Relaxed structures from a DFT study of the reaction O-H* + AlMe2(OiPr) → O-AlMe(OiPr)* + CH4 (first ligand exchange) on amorphous Ta2O5 with 4.7 OH per nm²

They can include metastable forms and reference structures, such as a clean host or a free molecule. Learned potentials proposed many of the starting structures, and made any amorphous part.

A slab (AlC5H25O67Ta24), relaxed in r2SCAN+rVV10 with the first 49 atoms held:
122
Lattice="11.1278 0 0 -0.443 11.4116 0 0 0 27.5" pbc="T T F"
H 3.724 9.519 6
H 2.882 7.387 6.176
O 2.842 9.295 6.318
O 2.924 6.495 6.567
H 0.595 9.244 6.573
H 1.854 0.684 7.546
O 0.745 9.534 7.479
H 6.773 5.905 7.679
O 9.882 7.999 7.74
O 7.698 6.181 7.752
O 4.599 10.291 7.785
O 2.536 0.328 8.125
O 4.84 5.154 8.054
Ta 2.679 9.712 8.248
Ta 3.183 6.081 8.387
O 7.596 0.341 8.471
O 9.711 10.951 8.577
H 5.228 4.593 8.747
O 1.61 5.16 8.701
O 10.525 2.332 8.774
O 10.202 5.142 8.752
Ta 9.133 6.652 8.841
O 3.209 7.957 8.753
Ta 5.841 0.005 9.033
O 1.934 2.64 8.963
Ta 10.502 9.309 9.037
O 4.866 1.625 9.154
Ta 9.224 1.087 9.33
Ta 0.371 3.85 9.551
O 7.918 2.576 9.663
O 1.227 9.525 9.707
Ta 3.028 1.444 9.814
O 8.508 8.423 9.819
O 3.427 10.754 9.916
O -0.254 7.551 10.129
O 3.652 5.793 10.381
O 8.093 5.995 10.474
O 5.946 4.169 10.618
O 5.814 10.594 10.649
Ta 7.89 4.029 10.814
O 9.86 3.814 10.904
O 9.649 0.663 11.041
O 5.704 8.032 10.97
O 10.435 9.963 11.014
O 1.763 1.004 11.234
O 3.557 2.826 11.165
O 1.224 3.877 11.188
Ta 7.494 7.897 11.373
O 2.809 8.551 11.393
Ta 4.327 4.612 11.553
Ta 0.796 8.426 11.556
Ta 4.367 9.528 11.572
Ta -0.223 11.403 12.232
O 1.238 6.768 12.431
O 7.704 9.395 12.475
O 3.779 11.166 12.529
O -0.037 2.029 12.558
O 8.005 3.509 12.584
Ta 1.958 2.709 12.716
O 10.21 8.078 12.721
O 0.984 9.982 12.724
O 5.375 5.519 12.87
Ta 10.036 3.581 12.982
O 2.922 4.587 12.961
O 9.97 5.418 12.989
O 7.7 6.811 12.993
O 4.884 8.991 13.325
O 3.584 2.258 13.65
O 9.665 11.114 13.684
O 1.621 0.868 13.781
O 0.797 3.914 13.854
Ta 1.736 5.822 14.03
Ta 3.469 0.359 14.098
Ta 9.639 6.997 14.088
Ta 8.172 10.143 14.19
Ta 6.503 5.914 14.318
O 3.071 7.137 14.252
O 6.625 11.209 14.28
O 9.384 3.13 14.739
O 0.137 6.634 14.925
O 2.883 9.996 14.922
Ta 4.083 8.542 15.021
O 8.655 8.469 14.964
O 6.277 4.234 15.22
O 8.33 5.647 15.155
O 5.661 7.184 15.267
O 4.767 0.752 15.504
Ta 7.981 3.684 15.863
O 2.355 5.328 15.853
Ta 6.473 0.247 16.129
O 5.34 9.648 16.172
O 7.995 10.74 16.184
O 7.326 1.97 16.256
H 1.895 4.679 16.393
H 3 6.853 16.658
O 3.368 7.76 16.792
H 8.321 10.216 16.922
H 5.442 9.234 17.122
H 7.526 8.076 17.221
O 8.519 4.207 17.593
H 8.778 5.098 17.842
H 2.996 10.857 17.81
O 6.338 0.024 17.995
C 7.586 8.103 18.311
H 1.516 10.054 18.311
Al 3.491 8.424 18.522
O 5.284 8.781 18.531
C 2.582 10.157 18.544
H 5.691 10.627 18.504
H 5.905 6.811 18.607
H 8.339 7.38 18.635
H 7.931 9.089 18.643
C 6.243 7.799 18.954
H 1.953 6.585 19.394
H 2.645 10.652 19.518
H 3.613 6.059 19.604
C 2.955 6.931 19.676
C 6.334 7.797 20.468
H 2.895 7.197 20.735
H 7.04 7.037 20.811
H 6.675 8.772 20.822
H 5.363 7.586 20.913

A slab (AlC5H25O67Ta24), relaxed in r2SCAN+rVV10 with the first 49 atoms held:
122
Lattice="11.1278 0 0 -0.443 11.4116 0 0 0 27.5" pbc="T T F"
H 3.724 9.519 6
H 2.882 7.387 6.176
O 2.842 9.295 6.318
O 2.924 6.495 6.567
H 0.595 9.244 6.573
H 1.854 0.684 7.546
O 0.745 9.534 7.479
H 6.773 5.905 7.679
O 9.882 7.999 7.74
O 7.698 6.181 7.752
O 4.599 10.291 7.785
O 2.536 0.328 8.125
O 4.84 5.154 8.054
Ta 2.679 9.712 8.248
Ta 3.183 6.081 8.387
O 7.596 0.341 8.471
O 9.711 10.951 8.577
H 5.228 4.593 8.747
O 1.61 5.16 8.701
O 10.525 2.332 8.774
O 10.202 5.142 8.752
Ta 9.133 6.652 8.841
O 3.209 7.957 8.753
Ta 5.841 0.005 9.033
O 1.934 2.64 8.963
Ta 10.502 9.309 9.037
O 4.866 1.625 9.154
Ta 9.224 1.087 9.33
Ta 0.371 3.85 9.551
O 7.918 2.576 9.663
O 1.227 9.525 9.707
Ta 3.028 1.444 9.814
O 8.508 8.423 9.819
O 3.427 10.754 9.916
O -0.254 7.551 10.129
O 3.652 5.793 10.381
O 8.093 5.995 10.474
O 5.946 4.169 10.618
O 5.814 10.594 10.649
Ta 7.89 4.029 10.814
O 9.86 3.814 10.904
O 9.649 0.663 11.041
O 5.704 8.032 10.97
O 10.435 9.963 11.014
O 1.763 1.004 11.234
O 3.557 2.826 11.165
O 1.224 3.877 11.188
Ta 7.494 7.897 11.373
O 2.809 8.551 11.393
Ta 4.326 4.612 11.553
Ta 0.796 8.425 11.556
Ta 4.367 9.528 11.571
Ta -0.222 11.405 12.229
O 1.241 6.771 12.433
O 7.706 9.398 12.469
O 3.774 11.166 12.525
O -0.038 2.031 12.555
O 8.004 3.51 12.587
Ta 1.955 2.712 12.716
O 10.211 8.077 12.721
O 0.985 9.984 12.722
O 5.372 5.524 12.869
Ta 10.035 3.581 12.987
O 2.923 4.588 12.962
O 9.969 5.418 12.989
O 7.699 6.812 12.993
O 4.882 8.994 13.326
O 3.58 2.256 13.649
O 9.668 11.117 13.683
O 1.615 0.869 13.78
O 0.796 3.916 13.854
Ta 1.737 5.824 14.034
Ta 3.46 0.356 14.093
Ta 9.64 6.997 14.089
Ta 8.174 10.146 14.183
Ta 6.496 5.92 14.32
O 3.074 7.138 14.259
O 6.624 11.21 14.265
O 9.393 3.13 14.747
O 0.138 6.638 14.923
O 2.877 9.997 14.922
Ta 4.082 8.547 15.022
O 8.652 8.471 14.954
O 8.326 5.64 15.15
O 6.26 4.249 15.233
O 5.662 7.197 15.267
O 4.759 0.753 15.498
Ta 7.977 3.701 15.854
O 2.344 5.33 15.859
Ta 6.469 0.247 16.106
O 7.318 1.978 16.207
O 5.333 9.662 16.174
O 7.993 10.739 16.175
H 1.853 4.713 16.409
H 2.998 6.866 16.67
O 3.373 7.77 16.8
H 8.291 10.187 16.905
H 7.478 8.117 17.085
H 5.443 9.244 17.132
O 8.459 4.19 17.612
H 3.039 10.878 17.824
O 6.369 0.053 17.985
C 7.594 8.034 18.167
H 1.559 10.078 18.325
H 8.385 3.634 18.392
H 5.883 6.788 18.447
H 8.308 7.231 18.36
Al 3.521 8.438 18.528
O 5.319 8.776 18.512
H 5.742 10.656 18.498
H 8.015 8.961 18.574
C 2.625 10.178 18.557
C 6.266 7.741 18.84
H 1.949 6.663 19.474
H 2.691 10.67 19.533
H 3.594 6.06 19.581
C 2.98 6.959 19.697
C 6.411 7.644 20.346
H 7.115 6.853 20.612
H 6.789 8.589 20.745
H 2.996 7.221 20.759
H 5.454 7.426 20.819

A slab (AlC5H25O67Ta24), relaxed in r2SCAN+rVV10 with the first 49 atoms held:
122
Lattice="11.1278 0 0 -0.443 11.4116 0 0 0 27.5" pbc="T T F"
H 3.724 9.519 6
H 2.882 7.387 6.176
O 2.842 9.295 6.318
O 2.924 6.495 6.567
H 0.595 9.244 6.573
H 1.854 0.684 7.546
O 0.745 9.534 7.479
H 6.773 5.905 7.679
O 9.882 7.999 7.74
O 7.698 6.181 7.752
O 4.599 10.291 7.785
O 2.536 0.328 8.125
O 4.84 5.154 8.054
Ta 2.679 9.712 8.248
Ta 3.183 6.081 8.387
O 7.596 0.341 8.471
O 9.711 10.951 8.577
H 5.228 4.593 8.747
O 1.61 5.16 8.701
O 10.525 2.332 8.774
O 10.202 5.142 8.752
Ta 9.133 6.652 8.841
O 3.209 7.957 8.753
Ta 5.841 0.005 9.033
O 1.934 2.64 8.963
Ta 10.502 9.309 9.037
O 4.866 1.625 9.154
Ta 9.224 1.087 9.33
Ta 0.371 3.85 9.551
O 7.918 2.576 9.663
O 1.227 9.525 9.707
Ta 3.028 1.444 9.814
O 8.508 8.423 9.819
O 3.427 10.754 9.916
O -0.254 7.551 10.129
O 3.652 5.793 10.381
O 8.093 5.995 10.474
O 5.946 4.169 10.618
O 5.814 10.594 10.649
Ta 7.89 4.029 10.814
O 9.86 3.814 10.904
O 9.649 0.663 11.041
O 5.704 8.032 10.97
O 10.435 9.963 11.014
O 1.763 1.004 11.234
O 3.557 2.826 11.165
O 1.224 3.877 11.188
Ta 7.494 7.897 11.373
O 2.809 8.551 11.393
Ta 4.331 4.609 11.547
Ta 0.826 8.455 11.529
Ta 4.384 9.517 11.631
Ta 0.239 0.005 12.212
O 1.258 6.723 12.358
O 7.737 9.406 12.461
O 3.774 11.244 12.504
O -0.06 2.032 12.561
O 8.003 3.512 12.586
Ta 1.936 2.717 12.716
O 1.019 9.999 12.698
O 10.293 8.094 12.769
O 2.918 4.612 12.932
O 5.381 5.494 12.9
Ta 10.032 3.603 12.979
O 9.951 5.448 12.976
O 7.711 6.844 13.01
O 4.796 9.011 13.347
O 1.63 0.88 13.741
O 9.739 11.098 13.699
O 3.523 2.341 13.758
O 0.772 3.934 13.807
Ta 1.723 5.866 13.946
Ta 3.489 0.389 14.083
Ta 9.664 7.012 14.105
Ta 8.22 10.168 14.159
O 6.781 11.367 14.209
Ta 6.482 5.97 14.341
O 2.941 7.218 14.352
O 9.398 3.224 14.77
O 0.176 6.563 14.947
O 8.68 8.488 14.971
O 2.89 10.122 15.031
O 8.337 5.715 15.153
Ta 3.975 8.567 15.234
H 3.267 4.195 15.257
O 6.285 4.346 15.339
O 5.601 7.238 15.262
O 4.889 0.809 15.397
O 2.64 4.847 15.607
Ta 8.046 3.82 15.92
Ta 6.577 0.379 16.043
O 5.529 9.728 16.01
O 8.055 10.795 16.159
O 7.382 2.072 16.251
H 6.099 9.153 16.531
O 3.481 8.031 16.911
H 8.439 10.343 16.915
H 0.047 3.868 17.018
H 4.313 2.786 17.277
H 2.749 2.008 17.422
Al 2.422 4.558 17.413
H 0.051 5.594 17.482
H 3.351 7.13 17.497
O 8.579 4.286 17.642
C 0.469 4.609 17.708
C 3.342 2.859 17.778
O 6.341 0.139 17.925
H 9.514 4.455 17.884
H 5.604 4.738 18.034
H 5.846 6.491 17.954
O 3.228 5.963 18.176
H 5.374 10.889 18.379
C 5.589 5.66 18.618
H 0.221 4.327 18.737
H 3.527 2.674 18.842
C 4.21 5.878 19.217
H 6.352 5.583 19.395
H 4.393 8.011 19.457
H 3.958 5.015 19.845
C 4.141 7.137 20.063
H 3.136 7.277 20.461
H 4.843 7.078 20.896

A slab (AlC5H25O67Ta24), relaxed in r2SCAN+rVV10 with the first 49 atoms held:
122
Lattice="11.1278 0 0 -0.443 11.4116 0 0 0 27.5" pbc="T T F"
H 3.724 9.519 6
H 2.882 7.387 6.176
O 2.842 9.295 6.318
O 2.924 6.495 6.567
H 0.595 9.244 6.573
H 1.854 0.684 7.546
O 0.745 9.534 7.479
H 6.773 5.905 7.679
O 9.882 7.999 7.74
O 7.698 6.181 7.752
O 4.599 10.292 7.785
O 2.536 0.328 8.125
O 4.84 5.154 8.054
Ta 2.679 9.712 8.248
Ta 3.183 6.081 8.387
O 7.596 0.341 8.471
O 9.711 10.951 8.577
H 5.228 4.592 8.747
O 1.61 5.16 8.701
O 10.525 2.332 8.774
O 10.202 5.142 8.752
Ta 9.133 6.652 8.841
O 3.209 7.957 8.753
Ta 5.841 0.005 9.033
O 1.934 2.64 8.963
Ta 10.502 9.309 9.037
O 4.866 1.625 9.154
Ta 9.224 1.087 9.33
Ta 0.372 3.85 9.551
O 7.918 2.576 9.663
O 1.227 9.526 9.707
Ta 3.028 1.444 9.814
O 8.508 8.423 9.819
O 3.427 10.754 9.916
O -0.254 7.551 10.128
O 3.652 5.792 10.381
O 8.093 5.994 10.474
O 5.946 4.169 10.618
O 5.814 10.594 10.649
Ta 7.89 4.029 10.814
O 9.86 3.814 10.904
O 9.649 0.663 11.041
O 5.704 8.032 10.97
O 10.435 9.963 11.014
O 1.763 1.004 11.234
O 3.557 2.826 11.165
O 1.224 3.877 11.188
Ta 7.494 7.897 11.373
O 2.809 8.551 11.393
Ta 4.328 4.605 11.548
Ta 0.814 8.419 11.546
Ta 4.375 9.522 11.605
Ta -0.19 11.399 12.211
O 1.225 6.735 12.385
O 7.717 9.409 12.465
O 3.787 11.236 12.511
O -0.046 2.022 12.577
O 7.986 3.495 12.568
Ta 1.935 2.728 12.724
O 10.238 8.092 12.749
O 1.007 9.98 12.714
O 5.388 5.469 12.902
Ta 10.009 3.575 12.989
O 2.913 4.619 12.955
O 9.93 5.422 13.014
O 7.701 6.829 13.005
O 4.83 9.02 13.335
O 3.563 2.342 13.724
O 9.74 11.096 13.702
O 1.667 0.877 13.756
O 0.767 3.927 13.828
Ta 1.743 5.852 14.017
Ta 3.527 0.422 14.087
Ta 9.658 7.006 14.104
O 2.978 7.271 14.227
Ta 8.224 10.162 14.155
O 6.773 11.36 14.249
Ta 6.51 5.935 14.327
O 9.306 3.174 14.717
O 0.158 6.601 14.958
O 8.656 8.485 14.962
O 2.94 10.135 15.038
Ta 4.005 8.571 15.134
O 8.336 5.725 15.193
O 5.627 7.218 15.234
O 6.361 4.264 15.281
O 4.911 0.845 15.453
H 3.014 4.435 15.838
O 2.405 5.176 15.762
Ta 8.078 3.828 16.014
Ta 6.606 0.382 16.075
O 5.484 9.709 16.078
O 8.047 10.745 16.177
O 7.463 2.058 16.358
H 6.152 9.109 16.432
H 10.66 4.434 16.571
H 3.027 6.95 16.819
O 3.396 7.848 16.795
H 8.427 10.256 16.912
O 9.847 4.294 17.069
H 5.308 5.868 17.333
H 8.734 7.476 17.394
H 5.212 3.311 17.496
O 7.641 4.534 17.898
O 6.365 0.113 17.963
H 10.35 7.523 18.083
C 9.328 7.172 18.263
C 5.69 5.903 18.354
H 6.346 6.77 18.447
H 5.485 10.766 18.354
C 5.573 3.388 18.524
Al 9.254 5.233 18.531
C 6.419 4.625 18.703
H 6.127 2.483 18.768
H 4.841 6.042 19.025
H 8.956 7.722 19.134
H 4.707 3.452 19.185
H 6.777 4.669 19.738
H 9.496 3.331 20.245
C 9.723 4.401 20.23
H 10.792 4.502 20.442
H 9.204 4.855 21.08

A slab (H12O66Ta24), relaxed in r2SCAN+rVV10 with the first 49 atoms held:
102
Lattice="11.1278 0 0 -0.443 11.4116 0 0 0 27.5" pbc="T T F"
H 3.724 9.519 6
H 2.882 7.387 6.176
O 2.842 9.295 6.318
O 2.924 6.495 6.567
H 0.595 9.244 6.573
H 1.854 0.684 7.546
O 0.745 9.534 7.479
H 6.773 5.905 7.679
O 9.882 7.999 7.74
O 7.698 6.181 7.752
O 4.599 10.292 7.785
O 2.536 0.328 8.125
O 4.84 5.154 8.054
Ta 2.679 9.712 8.248
Ta 3.183 6.081 8.387
O 7.596 0.341 8.471
O 9.711 10.951 8.577
H 5.228 4.592 8.747
O 1.61 5.16 8.701
O 10.525 2.332 8.774
O 10.202 5.142 8.752
Ta 9.133 6.652 8.841
O 3.209 7.957 8.753
Ta 5.841 0.005 9.033
O 1.934 2.64 8.963
Ta 10.502 9.309 9.037
O 4.866 1.625 9.154
Ta 9.224 1.087 9.33
Ta 0.372 3.85 9.551
O 7.918 2.576 9.663
O 1.227 9.526 9.707
Ta 3.028 1.444 9.814
O 8.508 8.423 9.819
O 3.427 10.754 9.916
O -0.254 7.551 10.128
O 3.652 5.792 10.381
O 8.093 5.994 10.474
O 5.946 4.169 10.618
O 5.814 10.594 10.649
Ta 7.89 4.029 10.814
O 9.86 3.814 10.904
O 9.649 0.663 11.041
O 5.704 8.032 10.97
O 10.435 9.963 11.014
O 1.763 1.004 11.234
O 3.557 2.826 11.165
O 1.224 3.877 11.188
Ta 7.494 7.897 11.373
O 2.809 8.551 11.393
Ta 0.818 8.413 11.546
Ta 4.325 4.611 11.552
Ta 4.375 9.521 11.609
Ta -0.2 11.397 12.214
O 1.226 6.729 12.373
O 7.716 9.406 12.467
O 3.768 11.225 12.507
O -0.048 2.025 12.561
O 8.003 3.507 12.582
Ta 1.942 2.721 12.715
O 10.235 8.098 12.744
O 1.003 9.979 12.717
O 2.917 4.611 12.946
O 5.379 5.506 12.892
Ta 10.039 3.592 12.971
O 9.943 5.436 12.996
O 7.704 6.834 13.007
O 4.827 9.024 13.341
O 3.555 2.317 13.715
O 9.712 11.103 13.696
O 1.636 0.875 13.758
O 0.775 3.93 13.812
Ta 1.741 5.847 14.022
Ta 3.486 0.395 14.08
Ta 9.66 7.012 14.095
O 2.975 7.273 14.198
Ta 8.205 10.157 14.163
Ta 6.487 5.963 14.329
O 6.722 11.313 14.25
O 9.387 3.186 14.745
O 0.163 6.621 14.944
O 8.662 8.484 14.973
O 2.896 10.112 15.034
Ta 3.98 8.562 15.134
O 8.333 5.696 15.172
O 5.63 7.251 15.245
O 6.285 4.311 15.294
O 4.848 0.812 15.455
O 2.476 5.171 15.709
H 3.052 4.411 15.827
Ta 8.028 3.781 15.888
Ta 6.54 0.354 16.075
O 5.432 9.708 16.115
O 8.013 10.764 16.176
O 7.373 2.05 16.275
H 6.087 9.106 16.488
H 3.058 6.9 16.813
O 3.38 7.815 16.781
H 8.432 10.35 16.934
O 8.598 4.244 17.621
H 9.053 5.045 17.891
O 6.342 0.149 17.968
H 5.471 10.839 18.431

A slab (AlC4H21O67Ta24), relaxed in r2SCAN+rVV10 with the first 49 atoms held:
117
Lattice="11.1278 0 0 -0.443 11.4116 0 0 0 27.5" pbc="T T F"
H 3.724 9.519 6
H 2.882 7.387 6.176
O 2.842 9.295 6.318
O 2.924 6.495 6.567
H 0.595 9.244 6.573
H 1.854 0.684 7.546
O 0.745 9.534 7.479
H 6.773 5.905 7.679
O 9.882 7.999 7.74
O 7.698 6.181 7.752
O 4.599 10.291 7.785
O 2.536 0.328 8.125
O 4.84 5.154 8.054
Ta 2.679 9.712 8.248
Ta 3.183 6.081 8.387
O 7.596 0.341 8.471
O 9.711 10.951 8.577
H 5.228 4.593 8.747
O 1.61 5.16 8.701
O 10.525 2.332 8.774
O 10.202 5.142 8.752
Ta 9.133 6.652 8.841
O 3.209 7.957 8.753
Ta 5.841 0.005 9.033
O 1.934 2.64 8.963
Ta 10.502 9.309 9.037
O 4.866 1.625 9.154
Ta 9.224 1.087 9.33
Ta 0.371 3.85 9.551
O 7.918 2.576 9.663
O 1.227 9.525 9.707
Ta 3.028 1.444 9.814
O 8.508 8.423 9.819
O 3.427 10.754 9.916
O -0.254 7.551 10.129
O 3.652 5.793 10.381
O 8.093 5.995 10.474
O 5.946 4.169 10.618
O 5.814 10.594 10.649
Ta 7.89 4.029 10.814
O 9.86 3.814 10.904
O 9.649 0.663 11.041
O 5.704 8.032 10.97
O 10.435 9.963 11.014
O 1.763 1.004 11.234
O 3.557 2.826 11.165
O 1.224 3.877 11.188
Ta 7.494 7.897 11.373
O 2.809 8.551 11.393
Ta 0.82 8.459 11.521
Ta 4.335 4.614 11.55
Ta 4.388 9.506 11.637
Ta 0.228 0.001 12.225
O 1.216 6.723 12.319
O 7.706 9.409 12.468
O 3.765 11.211 12.518
O -0.042 2.031 12.561
O 8.017 3.511 12.584
Ta 1.96 2.7 12.716
O 10.226 8.092 12.711
O 0.993 9.986 12.722
O 5.383 5.517 12.883
Ta 10.046 3.597 12.97
O 2.933 4.586 12.957
O 9.977 5.434 13
O 7.703 6.83 13.002
O 4.809 8.985 13.349
O 3.551 2.276 13.709
O 9.69 11.113 13.693
O 1.617 0.86 13.762
O 0.807 3.919 13.845
Ta 1.716 5.864 13.902
Ta 3.466 0.344 14.093
Ta 9.654 7.032 14.084
O 3.03 7.147 14.178
Ta 8.181 10.166 14.165
Ta 6.49 5.955 14.334
O 6.694 11.31 14.256
O 9.402 3.172 14.742
O 0.181 6.687 14.881
O 8.656 8.493 14.964
O 2.882 10.047 15.009
O 6.311 4.284 15.242
O 8.341 5.693 15.156
Ta 3.955 8.488 15.212
O 5.617 7.211 15.294
O 4.813 0.774 15.471
Ta 8.047 3.769 15.882
O 2.322 5.263 15.851
Ta 6.517 0.346 16.091
H 2.229 4.327 16.057
O 5.41 9.675 16.12
O 7.982 10.749 16.182
O 7.361 2.041 16.262
H 6.079 9.09 16.497
O 3.227 7.771 16.74
H 8.395 10.321 16.937
H 5.07 5.163 17.161
Al 2.438 6.308 17.404
H -0.048 7.028 17.467
O 8.677 4.247 17.58
H 9.211 4.995 17.872
O 6.32 0.142 17.972
C 0.636 6.515 18.147
H 4.572 3.011 18.239
C 4.847 5.152 18.241
H 0.237 5.512 18.349
O 3.482 5.429 18.448
H 5.458 7.204 18.499
H 5.48 10.856 18.495
H 6.219 3.513 18.661
C 5.16 3.762 18.77
H 6.77 6.028 18.751
C 5.705 6.221 18.908
H 0.63 7.049 19.101
H 4.904 3.707 19.831
H 5.509 6.239 19.982

A slab (AlC4H21O67Ta24), relaxed in r2SCAN+rVV10 with the first 49 atoms held:
117
Lattice="11.1278 0 0 -0.443 11.4116 0 0 0 27.5" pbc="T T F"
H 3.724 9.519 6
H 2.882 7.387 6.176
O 2.842 9.295 6.318
O 2.924 6.495 6.567
H 0.595 9.244 6.573
H 1.854 0.684 7.546
O 0.745 9.534 7.479
H 6.773 5.905 7.679
O 9.882 7.999 7.74
O 7.698 6.181 7.752
O 4.599 10.291 7.785
O 2.536 0.328 8.125
O 4.84 5.154 8.054
Ta 2.679 9.712 8.248
Ta 3.183 6.081 8.387
O 7.596 0.341 8.471
O 9.711 10.951 8.577
H 5.228 4.593 8.747
O 1.61 5.16 8.701
O 10.525 2.332 8.774
O 10.202 5.142 8.752
Ta 9.133 6.652 8.841
O 3.209 7.957 8.753
Ta 5.841 0.005 9.033
O 1.934 2.64 8.963
Ta 10.502 9.309 9.037
O 4.866 1.625 9.154
Ta 9.224 1.087 9.33
Ta 0.371 3.85 9.551
O 7.918 2.576 9.663
O 1.227 9.525 9.707
Ta 3.028 1.444 9.814
O 8.508 8.423 9.819
O 3.427 10.754 9.916
O -0.254 7.551 10.129
O 3.652 5.793 10.381
O 8.093 5.995 10.474
O 5.946 4.169 10.618
O 5.814 10.594 10.649
Ta 7.89 4.029 10.814
O 9.86 3.814 10.904
O 9.649 0.663 11.041
O 5.704 8.032 10.97
O 10.435 9.963 11.014
O 1.763 1.004 11.234
O 3.557 2.826 11.165
O 1.224 3.877 11.188
Ta 7.494 7.897 11.373
O 2.809 8.551 11.393
Ta 4.334 4.611 11.548
Ta 0.82 8.458 11.521
Ta 4.386 9.513 11.637
Ta 0.228 0.002 12.223
O 1.22 6.715 12.312
O 7.714 9.401 12.472
O 3.759 11.216 12.512
O -0.05 2.03 12.556
O 8.01 3.512 12.584
Ta 1.952 2.702 12.716
O 10.247 8.089 12.724
O 0.998 9.99 12.715
O 5.387 5.506 12.882
Ta 10.042 3.594 12.973
O 2.933 4.593 12.958
O 9.975 5.433 12.987
O 7.712 6.827 13.001
O 4.828 9.018 13.36
O 3.534 2.284 13.712
O 9.694 11.108 13.692
O 1.605 0.863 13.759
O 0.799 3.922 13.839
Ta 1.721 5.869 13.899
Ta 3.453 0.341 14.091
Ta 9.662 7.017 14.084
O 2.994 7.2 14.18
Ta 8.196 10.15 14.175
O 6.684 11.286 14.239
Ta 6.495 5.951 14.328
O 9.389 3.165 14.74
O 0.184 6.653 14.892
O 8.677 8.482 14.964
O 2.868 10.049 14.994
O 8.346 5.679 15.154
Ta 3.974 8.499 15.202
O 6.297 4.295 15.269
O 5.622 7.227 15.251
O 4.803 0.8 15.449
O 2.398 5.26 15.822
Ta 8.033 3.76 15.885
Ta 6.505 0.326 16.049
H 2.53 4.319 15.979
O 5.348 9.738 16.207
O 8.004 10.752 16.162
O 7.348 2.027 16.257
O 3.318 7.767 16.757
H 8.304 10.219 16.903
H 5.494 9.43 17.111
Al 2.549 6.273 17.388
H 5.447 5.529 17.507
H 0.071 7.011 17.487
H 4.84 3.142 17.571
O 8.656 4.228 17.593
H 9.234 4.948 17.868
O 6.399 0.072 17.964
C 0.755 6.473 18.148
H 0.349 5.466 18.316
C 4.973 5.129 18.422
O 3.591 5.361 18.396
C 5.221 3.627 18.473
H 6.725 0.722 18.591
H 6.288 3.405 18.567
H 0.757 6.977 19.118
H 4.702 3.205 19.337
C 5.594 5.838 19.617
H 5.406 6.911 19.56
H 6.674 5.674 19.656
H 5.148 5.464 20.542

A slab (AlC4H21O67Ta24), relaxed in r2SCAN+rVV10 with the first 49 atoms held:
117
Lattice="11.1278 0 0 -0.443 11.4116 0 0 0 27.5" pbc="T T F"
H 3.724 9.519 6
H 2.882 7.387 6.176
O 2.842 9.295 6.318
O 2.924 6.495 6.567
H 0.595 9.244 6.573
H 1.854 0.684 7.546
O 0.745 9.534 7.479
H 6.773 5.905 7.679
O 9.882 7.999 7.74
O 7.698 6.181 7.752
O 4.599 10.291 7.785
O 2.536 0.328 8.125
O 4.84 5.154 8.054
Ta 2.679 9.712 8.248
Ta 3.183 6.081 8.387
O 7.596 0.341 8.471
O 9.711 10.951 8.577
H 5.228 4.593 8.747
O 1.61 5.16 8.701
O 10.525 2.332 8.774
O 10.202 5.142 8.752
Ta 9.133 6.652 8.841
O 3.209 7.957 8.753
Ta 5.841 0.005 9.033
O 1.934 2.64 8.963
Ta 10.502 9.309 9.037
O 4.866 1.625 9.154
Ta 9.224 1.087 9.33
Ta 0.371 3.85 9.551
O 7.918 2.576 9.663
O 1.227 9.525 9.707
Ta 3.028 1.444 9.814
O 8.508 8.423 9.819
O 3.427 10.754 9.916
O -0.254 7.551 10.129
O 3.652 5.793 10.381
O 8.093 5.995 10.474
O 5.946 4.169 10.618
O 5.814 10.594 10.649
Ta 7.89 4.029 10.814
O 9.86 3.814 10.904
O 9.649 0.663 11.041
O 5.704 8.032 10.97
O 10.435 9.963 11.014
O 1.763 1.004 11.234
O 3.557 2.826 11.165
O 1.224 3.877 11.188
Ta 7.494 7.897 11.373
O 2.809 8.551 11.393
Ta 4.336 4.61 11.549
Ta 0.825 8.46 11.519
Ta 4.386 9.514 11.632
Ta 0.232 0.001 12.222
O 1.214 6.706 12.293
O 7.722 9.407 12.466
O 3.758 11.226 12.51
O -0.05 2.028 12.558
O 8.009 3.514 12.582
Ta 1.95 2.703 12.719
O 10.259 8.096 12.74
O 1.005 9.992 12.714
O 5.394 5.488 12.896
Ta 10.044 3.598 12.968
O 2.936 4.592 12.961
O 9.965 5.44 12.991
O 7.711 6.836 13.008
O 4.82 9.018 13.344
O 3.537 2.294 13.734
O 9.706 11.106 13.698
O 1.616 0.867 13.755
O 0.79 3.928 13.815
Ta 1.718 5.876 13.887
Ta 3.468 0.353 14.091
Ta 9.666 7.021 14.092
O 2.994 7.22 14.134
Ta 8.197 10.159 14.165
O 6.723 11.319 14.249
Ta 6.496 5.954 14.342
O 9.391 3.177 14.739
O 0.196 6.639 14.905
O 8.67 8.485 14.969
O 2.875 10.071 15.027
O 8.353 5.693 15.16
Ta 3.949 8.505 15.195
O 6.309 4.315 15.311
O 5.614 7.233 15.254
O 4.839 0.778 15.443
H 3.036 4.437 15.731
O 2.446 5.202 15.759
Ta 8.062 3.778 15.904
Ta 6.534 0.35 16.079
O 5.416 9.69 16.105
O 7.996 10.746 16.182
O 7.365 2.048 16.27
H 6.067 9.095 16.496
O 3.282 7.747 16.732
H 8.402 10.312 16.936
H 4.435 3.027 16.957
Al 2.692 6.17 17.332
H 2.726 3.032 17.461
O 8.73 4.231 17.592
H 0.195 6.69 17.587
C 3.76 2.984 17.818
H 9.377 4.88 17.889
O 6.324 0.142 17.965
O 4.018 5.372 18.084
C 0.943 6.203 18.221
H 3.899 2.015 18.304
H 0.614 5.17 18.399
H 5.481 10.831 18.452
H 6.207 3.95 18.601
C 4.07 4.141 18.765
H 0.939 6.71 19.189
C 5.447 3.98 19.385
H 3.323 4.133 19.576
H 5.519 3.057 19.963
H 5.668 4.826 20.037
